Relaxed structures: GaAs0.25Sb0.75/Al0.75Ga0.25Sb on AlSb(001)

Each layer is strained to the substrate's lattice, and an alloy is one quasirandom cell.

Bulk GaAs0.25Sb0.75, strained in its (001) plane (4 As, 16 Ga and 12 Sb atoms), relaxed in r2SCAN+rVV10:
32
Lattice="8.7186 0 0 0 8.7186 0 0 0 11.6789" pbc="T T T"
Ga 0.092 0.105 0.728
Ga 0.008 4.25 0.654
Ga 4.351 4.234 0.688
Ga 4.261 0.118 0.752
As 2.157 0.061 2.161
Sb 6.554 0.051 2.158
Sb 2.16 4.322 2.173
Sb 6.558 4.306 2.165
Ga 2.17 6.651 3.526
Ga 2.087 2.092 3.644
Ga 6.544 6.544 3.592
Ga 6.644 2.171 3.724
As 0.02 2.158 5.087
Sb 4.35 2.162 5.078
Sb 0.011 6.558 5.084
Sb 4.345 6.559 5.077
Ga 0.001 0.113 6.522
Ga 0.017 4.244 6.493
Ga 4.361 0.02 6.593
Ga 4.345 4.341 6.565
Sb 2.166 0.042 8.057
Sb 6.554 0.042 8.06
Sb 2.166 4.312 8.052
Sb 6.553 4.317 8.053
Ga 2.164 6.535 9.47
Ga 6.555 6.551 9.499
Ga 2.18 2.178 9.636
Ga 6.536 2.163 9.655
As 0.018 2.163 10.971
As 4.338 2.164 10.979
Sb 0.018 6.55 10.984
Sb 4.341 6.546 10.983

A superlattice of the two layers (19 Al, 6 As, 29 Ga and 42 Sb atoms), relaxed in r2SCAN:
96
Lattice="8.7186 0 0 0 8.7186 0 0 0 35.9353" pbc="T T T"
Ga 0.008 4.367 0.645
Ga 4.351 4.336 0.697
Ga 0.102 8.714 0.731
Ga 4.253 0.023 0.779
As 2.153 0.016 2.184
Sb 6.56 0.01 2.169
Sb 6.564 4.348 2.169
Sb 2.155 4.356 2.178
Ga 2.082 2.093 3.624
Ga 6.544 6.543 3.648
Ga 2.168 6.641 3.58
Ga 6.648 2.173 3.692
As 0.016 2.16 5.079
Sb 4.352 2.164 5.061
Sb 0.011 6.555 5.128
Sb 4.344 6.558 5.119
Ga 0 0.123 6.535
Ga 0.014 4.235 6.513
Ga 4.361 0.035 6.606
Ga 4.345 4.328 6.58
Sb 6.553 0.049 8.075
Sb 2.167 0.051 8.071
Sb 2.166 4.306 8.069
Sb 6.551 4.31 8.072
Ga 2.165 6.537 9.482
Ga 6.554 6.552 9.512
Ga 2.18 2.178 9.657
Ga 6.537 2.163 9.676
As 0.018 2.163 10.99
As 4.339 2.164 10.996
Sb 4.341 6.547 11.002
Sb 0.018 6.551 11.001
Ga 0.089 0.109 12.43
Ga 0.007 4.247 12.353
Ga 4.353 4.231 12.385
Ga 4.262 0.123 12.451
As 2.159 0.067 13.857
Sb 6.551 0.057 13.865
Sb 2.161 4.316 13.868
Sb 6.559 4.3 13.867
Ga 2.171 6.65 15.204
Ga 6.543 6.542 15.283
Ga 2.092 2.093 15.356
Ga 6.641 2.174 15.447
As 0.028 2.157 16.816
Sb 4.345 2.164 16.819
Sb 0.019 6.559 16.766
Sb 4.339 6.556 16.76
Al 0.003 0.099 18.232
Al 0.027 4.256 18.188
Ga 4.327 4.366 18.275
Al 4.359 8.71 18.332
Sb 6.55 4.349 19.741
Sb 2.156 0.008 19.815
Sb 6.565 0.011 19.807
Sb 2.162 4.349 19.798
Al 2.184 2.183 21.347
Al 6.534 2.196 21.327
Al 2.157 6.534 21.33
Al 6.56 6.524 21.305
Sb 4.366 6.534 22.842
Sb 4.364 2.184 22.875
Sb 8.714 2.186 22.863
Sb 8.71 6.533 22.876
Al 8.715 0.005 24.397
Ga 4.363 4.364 24.39
Al 8.717 4.354 24.403
Ga 4.365 8.713 24.384
Sb 6.527 0.005 25.926
Sb 2.191 4.361 25.918
Sb 6.529 4.354 25.924
Sb 2.193 8.717 25.92
Ga 6.529 2.182 27.449
Al 2.189 2.185 27.454
Al 2.188 6.534 27.458
Al 6.53 6.536 27.455
Sb 4.371 2.19 28.992
Sb 8.707 2.184 28.978
Sb 4.363 6.529 28.998
Sb 8.715 6.534 28.982
Al 4.365 0.001 30.514
Ga 4.375 4.357 30.527
Al 8.701 4.36 30.528
Al 8.714 8.717 30.511
Sb 2.183 -0.001 32.037
Sb 2.189 4.361 32.034
Sb 6.528 4.363 32.097
Sb 6.537 8.715 32.053
Al 2.183 2.181 33.562
Al 6.534 2.155 33.611
Al 2.198 6.538 33.574
Al 6.523 6.565 33.626
Sb 0.022 2.161 35.112
Sb 4.335 2.158 35.125
Sb 0.025 6.56 35.103
Sb 4.336 6.559 35.169
